Relaxed crystal structures

Zn5Se4S (I-4), relaxed in HSE06:
{"group": "I-4", "cell": {"a": 8.924, "c": 5.645}, "sites": [["Zn", "8g", 0.0966, 0.1942, 0.2399], ["Zn", "2d", 0, 0.5, 0.75], ["Se", "8g", 0.2023, 0.3995, 0.0001], ["S", "2a", 0, 0, 0]]}
